Relaxed point defects in Zn2TiO4 (I-42d)

Each is one defect in a periodic cell, named by the atoms that it adds and removes. Nearby atoms may have rearranged, and its site needn't be the most stable one. Unless it was free, the lattice is the bulk crystal's, which may come from another functional.

Ti in place of one O atom (O31Ti9Zn16, charge -1, atomic moments summing to 0.9 μB), loosely relaxed in r2SCAN:
56
Lattice="0 7.1274 -6.9019 7.1274 0 -6.9019 -7.1274 0 -6.9019" pbc="T T T"
O 0.166 5.028 -18.009
Zn -1.017 5.345 -16.475
O -2.05 7.008 -16.515
Ti -3.616 7.101 -15.54
O 0.187 5.598 -14.979
O -0.171 1.427 -14.831
Zn 1.824 4.562 -14.76
O 3.48 5.637 -14.614
O -3.648 5.645 -14.423
Ti 0.025 7.034 -13.854
O 1.435 3.523 -13.192
O -1.604 3.697 -13.156
Zn 2.352 1.854 -13.044
Zn 4.607 5.315 -13.043
Zn -2.448 5.433 -12.754
O 5.62 6.976 -12.738
Ti -0.087 3.867 -12.117
O -3.376 2.027 -11.355
O 3.357 2.226 -11.392
Zn 1.853 5.611 -11.407
O -3.755 5.096 -11.305
O 3.679 5.132 -11.325
Zn -1.675 1.048 -11.17
Zn -5.366 6.185 -11.19
Ti -0.244 6.707 -11.248
O -0.162 2.28 -11.015
Ti -3.562 3.54 -10.348
Ti 3.511 3.644 -10.272
O 2.082 0.233 -9.665
Zn -0.653 4.825 -9.608
Zn 0.942 1.858 -9.477
Zn -6.133 1.725 -9.443
O -5.124 3.369 -9.406
O 5.132 3.618 -9.422
O 2.081 3.461 -9.167
O -2.168 3.615 -9.189
Ti 3.677 0.001 -8.79
O -0.136 1.523 -7.88
Zn 5.375 2.574 -7.777
O 0.089 5.457 -7.791
O 3.774 1.43 -7.655
Zn -1.824 2.457 -7.676
O -3.536 1.492 -7.615
Zn 1.849 4.569 -7.583
Ti -0.035 7.047 -6.9
O 1.565 3.321 -6.106
O -1.529 3.597 -6.089
Zn 2.679 1.662 -6.04
O -5.667 0.142 -5.877
O -1.589 0.153 -5.868
O 1.459 0.161 -5.772
Ti 0.04 3.473 -5.147
Zn -2.099 1.419 -4.444
O -0.16 1.877 -4.175
O -1.977 0.024 -2.999
O 1.973 0.037 -2.722

Ti in place of one Zn atom (O32Ti9Zn15, charge +1, atomic moments summing to 0.9 μB), relaxed in r2SCAN:
56
Lattice="0 7.1274 -6.9019 7.1274 0 -6.9019 -7.1274 0 -6.9019" pbc="T T T"
O 0.17 5.094 -17.997
O -2.028 6.955 -16.549
Zn -0.91 5.347 -16.394
Ti -3.552 7.09 -15.568
O -0.144 1.516 -14.797
O 0.17 5.596 -14.79
Zn 1.789 4.524 -14.689
O -3.741 5.597 -14.547
O 3.389 5.621 -14.506
Ti -0.018 7.126 -13.801
O 1.567 3.376 -13.069
O -1.505 3.734 -13.086
Zn -2.628 5.333 -12.96
Ti 2.646 1.779 -12.941
Zn 4.499 5.356 -12.928
O -1.551 6.969 -12.807
O 5.623 6.956 -12.8
Ti -0.009 3.576 -12.07
O -3.386 2.042 -11.367
O 3.722 2.076 -11.389
O -3.735 5.072 -11.38
O 3.39 5.098 -11.337
Zn -1.774 0.947 -11.225
Zn -5.338 6.165 -11.197
Zn 1.776 6.206 -11.224
O -0.146 2.049 -11.087
O 0.169 5.082 -11.074
Ti -3.565 3.559 -10.368
Ti 3.576 3.602 -10.318
O 2.058 0.182 -9.648
O -2.049 6.964 -9.629
Zn -6.189 1.782 -9.508
Zn 0.938 1.781 -9.477
Zn -0.95 5.346 -9.495
O -2.052 3.73 -9.355
O -5.068 3.382 -9.338
O 2.051 3.39 -9.346
O 5.096 3.741 -9.333
Ti 3.562 0.005 -8.619
O -0.193 1.503 -7.923
O 0.163 5.606 -7.912
Zn -1.761 2.644 -7.783
Zn 5.355 2.616 -7.761
Zn 1.773 4.486 -7.764
O -3.409 1.49 -7.597
O 3.743 1.52 -7.618
Ti -0.011 7.114 -6.917
O 1.493 3.379 -6.191
O -1.551 3.722 -6.177
Zn 2.623 1.782 -6.043
O -5.563 0.184 -5.915
O 1.49 0.189 -5.891
Ti -0.017 3.566 -5.186
Zn -1.759 0.921 -4.301
O -0.194 2.065 -4.157
O 2.049 0.172 -2.737

Ti in place of one Zn atom (O64Ti17Zn31, charge +2), relaxed in r2SCAN:
112
Lattice="7.1274 -7.1274 6.9019 7.1274 7.1274 6.9019 -7.1274 -7.1274 6.9019" pbc="T T T"
O 0.167 -2.007 2.704
Zn 1.8 -0.986 2.67
O 2.073 0.22 4.152
Zn -0.938 -1.766 4.305
O -2.047 -3.389 4.45
O 2.052 -3.726 4.452
Ti 3.569 0.004 5.195
O -0.187 -5.613 5.877
O 0.17 -1.519 5.891
Zn 5.337 -4.515 6.031
Zn -1.712 -4.436 6.024
Zn 1.778 -2.631 6.043
Zn 5.353 2.624 6.054
O 3.744 -5.62 6.205
O 3.39 -1.521 6.184
O 3.739 1.527 6.182
O -3.436 -5.577 6.284
Ti 0.001 -0.001 6.902
Ti 7.131 -0.007 6.904
Ti 7.126 7.12 6.906
O 1.493 -3.739 7.624
O 5.633 -3.397 7.622
O 5.623 3.749 7.616
O -1.561 -3.412 7.661
Ti -4.49 -5.345 7.764
Zn 2.608 -5.346 7.769
Zn 4.493 -1.78 7.764
Zn 2.623 1.783 7.765
O -1.563 -7.28 7.868
O 5.634 -7.296 7.901
O 1.492 -6.952 7.909
O -5.518 -6.861 7.942
O 5.62 -0.186 7.916
O 1.52 0.171 7.905
Ti -0.011 -3.567 8.642
Ti 7.124 -3.556 8.619
Ti 7.133 3.57 8.63
O -3.436 -5.113 9.243
O -3.726 -9.172 9.336
O 3.389 -9.169 9.344
O 3.746 -5.071 9.329
O 3.736 2.039 9.349
O 3.403 -2.041 9.353
Zn 1.776 -8.063 9.488
Zn -1.711 -6.254 9.502
Zn 5.341 -6.175 9.488
Zn 1.784 -0.948 9.466
Zn 8.906 -0.903 9.502
Zn 5.353 0.946 9.475
O 0.166 -9.173 9.637
O 6.993 -5.07 9.604
O 0.176 -2.051 9.643
O 7.314 -2.071 9.626
O 6.956 2.054 9.635
O -0.186 -5.078 9.657
Ti 3.567 -3.565 10.35
Ti 3.567 3.563 10.337
Ti 10.692 -3.543 10.366
O -2.047 -7.298 11.079
O 5.089 -7.282 11.057
O 2.051 -6.967 11.077
O 5.073 -0.165 11.08
O 2.063 0.162 11.076
O 9.172 0.172 11.085
Zn -0.94 -8.922 11.224
Zn 0.948 -5.357 11.229
Zn 8.056 -5.336 11.25
Zn -0.933 -1.775 11.209
Zn 6.194 -1.786 11.22
Zn 8.076 1.791 11.211
O -2.053 -3.397 11.35
O 5.092 -3.391 11.347
O 2.071 -10.907 11.38
O -2.041 -10.533 11.367
O 2.045 -3.738 11.351
O 9.193 -3.724 11.353
Ti 3.574 -7.123 12.075
Ti 3.562 -0.02 12.063
Ti 10.694 0.003 12.085
O -0.138 -12.747 12.824
O 0.166 -8.683 12.825
O -0.173 -5.617 12.802
O 6.954 -5.607 12.8
O 0.188 -1.495 12.804
O 7.303 -1.513 12.788
Zn 1.802 -9.698 12.861
Zn 5.34 -4.505 12.936
Zn 1.78 -2.662 12.934
Zn 8.913 -2.615 12.962
O 3.406 -8.644 13.095
O 3.731 -5.608 13.079
O 3.372 -1.5 13.078
O 10.532 -1.523 13.079
Ti 7.115 0.002 13.792
O 1.61 -10.955 14.488
O 1.52 -3.733 14.526
O 8.646 -3.734 14.525
O 5.615 -3.395 14.511
Zn 4.515 -8.884 14.674
Zn 2.63 -5.347 14.666
Zn 4.51 -1.807 14.66
Zn 11.622 -1.787 14.667
O 5.618 -7.297 14.819
O 1.518 -6.961 14.811
Ti 7.126 -3.562 15.526
O 3.374 -9.189 16.255
O 3.732 -5.085 16.253
Zn 5.341 -6.189 16.394
O 6.953 -5.083 16.531
Ti 3.571 -3.568 17.254
O 5.091 -7.298 17.986
Zn 8.052 -5.352 18.084

Zn in place of one Ti atom (O64Ti15Zn33, charge -2), relaxed in r2SCAN:
112
Lattice="7.1274 -7.1274 6.9019 7.1274 7.1274 6.9019 -7.1274 -7.1274 6.9019" pbc="T T T"
Zn 1.772 -0.914 2.532
O 0.183 -2.067 2.753
Ti 3.561 -3.574 3.475
O 2.042 0.154 4.189
Zn -0.936 -1.765 4.301
O -2.039 -3.38 4.449
O 2.025 -3.73 4.466
Ti 3.565 -0.002 5.177
O -0.171 -5.614 5.894
O 0.17 -1.517 5.899
Zn -1.784 -4.499 6.024
Zn 1.782 -2.632 6.049
Zn 5.352 2.668 6.032
O 3.675 -5.555 6.126
Zn 5.387 -4.569 6.059
O -3.379 -5.594 6.165
O 3.384 -1.508 6.201
O 3.746 1.517 6.177
Ti 0 -7.127 6.906
Ti 0 0.001 6.902
Zn 7.127 7.128 6.9
O 1.518 -3.745 7.627
O -1.508 -3.384 7.603
O 5.593 -3.38 7.639
Zn -4.569 -5.388 7.744
O 5.554 3.676 7.678
Zn 2.668 -5.352 7.772
Zn 4.499 -1.784 7.78
Zn 2.632 1.783 7.755
O -1.515 -7.306 7.913
O 5.44 -7.213 7.863
O -5.443 -7.039 7.864
O 1.515 -6.947 7.913
O 5.614 -0.172 7.91
O 1.518 0.171 7.905
Ti -0.002 -3.564 8.627
Ti 7.128 -3.576 8.612
Ti 7.126 3.576 8.612
O 3.384 -9.192 9.318
O -3.382 -5.06 9.318
O 3.73 2.026 9.338
O -3.72 -9.191 9.377
Zn 5.353 -6.213 9.434
O 3.717 -5.064 9.379
O 3.38 -2.038 9.356
Zn 1.799 -8.074 9.483
Zn -1.798 -6.18 9.483
Zn 1.765 -0.935 9.503
Zn 8.901 -0.947 9.494
Zn 5.352 0.947 9.493
O 0.174 -9.174 9.641
O -0.174 -5.081 9.641
O 7.288 -2.051 9.631
O 0.154 -2.042 9.615
O 6.967 2.05 9.63
O 6.944 -5.061 9.654
Ti 3.575 3.562 10.329
Ti 3.566 -3.552 10.377
O -2.047 -7.301 11.065
O 5.084 -7.282 11.091
O 2.046 -6.954 11.065
O 5.076 -0.161 11.075
O 2.066 0.184 11.051
O 9.178 0.161 11.075
Zn -0.947 -8.925 11.222
Zn 8.063 -5.362 11.203
Zn 0.947 -5.329 11.223
Zn 6.181 -1.774 11.212
Zn 8.073 1.774 11.212
O 2.063 -10.845 11.327
O -2.063 -3.409 11.328
Zn -0.915 -1.773 11.272
O -2.067 -10.509 11.388
O 2.066 -3.745 11.388
O 9.166 -3.747 11.35
O 5.102 -3.397 11.369
Ti 3.562 -7.126 12.079
Ti 3.551 -0.001 12.093
Ti 10.703 0.002 12.093
O -0.088 -12.569 12.839
O 0.179 -8.642 12.793
O -0.179 -5.612 12.794
O 6.957 -5.609 12.801
O 0.086 -1.687 12.842
O 7.299 -1.512 12.796
Zn 1.775 -9.796 12.933
Zn 8.911 -2.628 12.925
Zn 5.345 -4.496 12.951
Zn 1.739 -2.558 12.961
O 3.451 -1.572 13.028
O 3.381 -8.645 13.079
O 3.743 -5.62 13.104
O 10.507 -1.533 13.066
Ti 0 -7.127 13.8
O 1.533 -3.748 14.541
O 8.636 -3.742 14.504
O 5.609 -3.38 14.528
O 1.571 -10.804 14.578
Zn 11.697 -1.739 14.646
Zn 4.496 -8.909 14.657
Zn 2.628 -5.344 14.682
Zn 4.459 -1.774 14.674
O 5.609 -7.297 14.807
O 1.513 -6.956 14.812
Ti 7.129 -3.562 15.528
O 3.398 -9.152 16.24
O 3.748 -5.088 16.257
Zn 5.362 -6.191 16.404
O 6.974 -5.085 16.515
Ti 3.553 -10.688 17.231
O 5.061 -7.31 17.953
Zn 8.041 -5.353 18.173

One Zn vacancy (O64Ti16Zn31, charge -2), relaxed in r2SCAN:
111
Lattice="7.1274 -7.1274 6.9019 7.1274 7.1274 6.9019 -7.1274 -7.1274 6.9019" pbc="T T T"
Zn 1.8 -0.883 2.553
O 0.2 -2.073 2.765
Ti -3.553 -3.573 3.469
Ti 3.567 -3.56 3.453
O 2.027 0.128 4.203
Zn -0.928 -1.781 4.313
O 2.054 -3.744 4.467
O -2.035 -3.378 4.465
Ti 3.574 0.007 5.162
O -0.164 -5.601 5.911
O 0.176 -1.518 5.901
O -3.371 -5.598 6.002
Zn 1.795 -2.613 6.032
Zn 5.353 2.635 6.033
Zn -1.828 -4.518 6.07
Zn 5.36 -4.491 6.055
O 3.727 -5.598 6.166
O 3.4 -1.502 6.186
O 3.748 1.512 6.192
Ti 0.006 -7.12 6.912
O 1.532 -3.731 7.611
O -1.493 -3.377 7.605
O 5.583 -3.389 7.632
O 5.614 3.727 7.636
O -5.674 -7.113 7.844
Zn 2.639 -5.343 7.759
Zn 4.509 -1.781 7.772
Zn 2.635 1.782 7.766
O -1.491 -7.314 7.926
O 5.582 -7.3 7.901
O 1.534 -6.957 7.911
O 5.613 -0.166 7.894
O 1.516 0.176 7.904
Ti 0.007 -3.57 8.616
Ti 7.139 3.568 8.636
Ti 7.128 -3.556 8.651
O 3.4 -9.191 9.346
O 3.372 -2.059 9.338
O 3.75 2.05 9.34
O -3.727 -9.174 9.358
O 3.722 -5.091 9.358
Zn 1.796 -8.079 9.486
Zn -1.825 -6.173 9.465
Zn 5.355 -6.195 9.476
O -3.366 -5.09 9.526
Zn 8.908 -0.977 9.479
Zn 1.769 -0.939 9.491
Zn 5.355 0.925 9.499
O 0.177 -9.172 9.624
O -0.162 -5.092 9.614
O 6.945 -5.111 9.648
O 0.161 -2.052 9.62
O 6.965 2.042 9.634
O 7.276 -2.017 9.67
Ti 3.556 -3.568 10.357
Ti 10.674 -3.578 10.366
O 5.071 -0.197 11.039
O 2.011 0.174 11.041
O -2.035 -7.314 11.067
O 5.081 -7.304 11.071
O 2.053 -6.95 11.056
O 9.173 0.172 11.063
Zn -0.926 -8.91 11.21
Zn 8.083 -5.358 11.176
Zn 0.93 -5.345 11.204
Zn -0.955 -1.782 11.207
Zn 6.17 -1.78 11.233
Zn 8.06 1.777 11.223
O 2.026 -10.819 11.328
O -2.045 -10.513 11.359
O 2.043 -3.738 11.367
O 9.141 -3.739 11.388
O -2.056 -3.366 11.397
O 5.071 -3.405 11.363
Ti 3.564 -7.132 12.073
Ti 3.543 0.018 12.064
Ti 10.686 0.003 12.073
O -0.179 -12.706 12.784
O 0.198 -8.619 12.763
O -0.164 -5.608 12.795
O 6.958 -5.615 12.789
O 0.15 -1.543 12.768
O 7.292 -1.514 12.815
Zn 5.351 -4.505 12.942
Zn 1.781 -2.585 12.949
Zn 8.901 -2.627 12.938
Zn 1.797 -9.809 12.982
O 3.398 -8.645 13.069
O 3.74 -5.618 13.089
O 3.417 -1.54 13.076
O 10.502 -1.503 13.096
Ti 0.009 -7.133 13.794
Ti 7.126 -7.125 13.799
Ti 0.002 -0.003 13.787
O 1.521 -3.736 14.519
O 8.645 -3.74 14.526
O 5.609 -3.391 14.524
O 1.453 -10.703 14.595
Zn 4.483 -8.927 14.668
Zn 2.623 -5.345 14.667
Zn 4.485 -1.764 14.658
Zn 11.637 -1.784 14.664
O 5.61 -7.301 14.806
O 1.52 -6.955 14.811
Ti 7.126 -3.566 15.53
O 3.742 -5.075 16.242
O 3.418 -9.149 16.255
Zn 5.352 -6.187 16.387
O 6.957 -5.075 16.541
O 5.075 -7.284 17.97
Zn 8.082 -5.334 18.152
